Relaxed structures from a DFT study of a free-standing 0.67 nm thick (010) film of NiSi (Pnma); 4 atomic layers

They can include metastable forms, forms that only their symmetry keeps from distorting, and reference structures, such as a clean host or a free molecule. Many lattices were held, and may come from another functional.

A film (8 Ni and 8 Si atoms), relaxed in PBEsol:
16
Lattice="5.1166 0 0 0 5.5713 0 0 0 20" pbc="T T F"
Si 4.225 0.381 7.583
Si 1.667 2.405 7.583
Ni 5.046 3.845 7.65
Ni 2.488 4.512 7.65
Ni 2.603 1.056 9.157
Ni 0.045 1.73 9.157
Si 3.494 3.246 9.185
Si 0.935 5.111 9.185
Si 4.181 0.461 10.815
Si 1.623 2.325 10.815
Ni 5.072 3.841 10.843
Ni 2.514 4.516 10.843
Ni 2.628 1.059 12.35
Ni 0.07 1.726 12.35
Si 3.449 3.167 12.417
Si 0.891 5.19 12.417

A film (8 Ni and 8 Si atoms), relaxed in r2SCAN:
16
Lattice="5.1166 0 0 0 5.5713 0 0 0 20" pbc="T T F"
Si 4.229 0.379 7.557
Si 1.671 2.407 7.557
Ni 5.05 3.846 7.638
Ni 2.491 4.511 7.638
Ni 2.599 1.066 9.149
Ni 0.041 1.72 9.149
Si 3.49 3.242 9.174
Si 0.931 5.115 9.174
Si 4.185 0.457 10.826
Si 1.627 2.329 10.826
Ni 5.076 3.851 10.851
Ni 2.518 4.506 10.851
Ni 2.625 1.06 12.362
Ni 0.067 1.725 12.362
Si 3.446 3.165 12.443
Si 0.887 5.192 12.443
